Relaxed surfaces of Sc4O4Se3 (Amm2)

Miller indices refer to the conventional cell with roughly a = 8.1 Å, b = 3.6 Å, c = 11.9 Å. A slab's termination, or an adsorbate's site, needn't be the most stable one. Unless it was free, the lattice is the bulk crystal's, which may come from another functional.

A (100) slab (16 O, 16 Sc and 12 Se atoms), relaxed in r2SCAN+rVV10 with the first 16 atoms held:
44
Lattice="3.5705 0 0 0 11.6114 0 0 0 30.9454" pbc="T T F"
Sc 0 3.978 13.393
O 1.785 5.06 13.434
Sc 1.785 9.784 13.393
O 0 10.865 13.434
Se 1.785 1.943 14.26
Se 0 7.748 14.26
O 0 4.668 15.473
Sc 1.785 5.767 15.473
O 1.785 10.474 15.473
Sc 0 11.572 15.473
Se 1.785 1.943 16.685
Se 0 7.748 16.685
O 1.785 5.06 17.511
O 0 10.865 17.511
Sc 0 3.978 17.552
Sc 1.785 9.784 17.552
O 1.785 11.252 7.621
Sc 0 0.679 7.8
Se 1.785 2.739 7.894
Se 0 8.287 8.984
Sc 1.785 10.314 9.4
Sc 0 4.167 9.561
O 1.785 5.182 9.642
O 0 11.467 9.614
Se 0 8.06 11.385
Se 1.785 2.312 11.494
O 0 4.896 11.529
Sc 1.785 5.903 11.494
O 1.785 10.759 11.504
Sc 0 0.229 11.615
Sc 1.785 6.034 19.33
O 0 4.954 19.441
O 1.785 10.702 19.416
Sc 0 0.097 19.452
Se 0 8.117 19.451
Se 1.785 2.254 19.56
O 1.785 5.661 21.331
O 0 10.987 21.303
Sc 1.785 9.973 21.384
Sc 0 4.509 21.545
Se 1.785 2.482 21.961
Sc 1.785 6.485 23.146
Se 0 8.545 23.052
O 0 5.446 23.325

A (100) slab (24 O, 24 Sc and 18 Se atoms), relaxed in r2SCAN+rVV10 with the first 26 atoms held:
66
Lattice="3.5705 0 0 0 11.6114 0 0 0 38.9681" pbc="T T F"
O 0 4.668 15.473
Sc 1.785 5.767 15.473
O 1.785 10.474 15.473
Sc 0 11.572 15.473
Se 1.785 1.943 16.685
Se 0 7.748 16.685
O 1.785 5.06 17.511
O 0 10.865 17.511
Sc 0 3.978 17.552
Sc 1.785 9.784 17.552
Sc 0 0.08 19.484
Se 1.785 2.265 19.484
O 0 4.89 19.484
Sc 1.785 5.886 19.484
Se 0 8.071 19.484
O 1.785 10.696 19.484
Sc 0 3.978 21.416
Sc 1.785 9.784 21.416
O 1.785 5.06 21.457
O 0 10.865 21.457
Se 1.785 1.943 22.283
Se 0 7.748 22.283
O 0 4.668 23.495
Sc 1.785 5.767 23.495
O 1.785 10.474 23.495
Sc 0 11.572 23.495
O 1.785 0.027 7.73
Sc 0 1.06 7.93
Se 1.785 3.133 7.917
Se 0 8.625 8.98
Sc 1.785 10.647 9.471
Sc 0 4.513 9.633
O 0 0.171 9.732
O 1.785 5.528 9.777
Se 1.785 2.563 11.415
Se 0 8.305 11.357
O 0 5.145 11.636
O 1.785 11.019 11.589
Sc 1.785 6.133 11.668
Sc 0 0.479 11.759
Sc 1.785 9.869 13.334
Sc 0 4.037 13.379
O 1.785 5.087 13.544
O 0 10.897 13.52
Se 1.785 1.991 14.194
Se 0 7.751 14.186
Se 1.785 1.945 24.783
Se 0 7.796 24.774
O 1.785 5.092 25.448
O 0 10.893 25.424
Sc 0 4.063 25.634
Sc 1.785 9.843 25.589
Sc 1.785 6.285 27.209
Sc 0 0.328 27.3
O 1.785 10.95 27.332
O 0 5.213 27.379
Se 1.785 2.499 27.612
Se 0 8.369 27.553
O 1.785 5.976 29.236
O 0 11.333 29.191
Sc 1.785 10.318 29.335
Sc 0 4.841 29.497
Se 1.785 2.82 29.989
Sc 1.785 6.866 31.038
Se 0 8.938 31.051
O 0 5.833 31.238
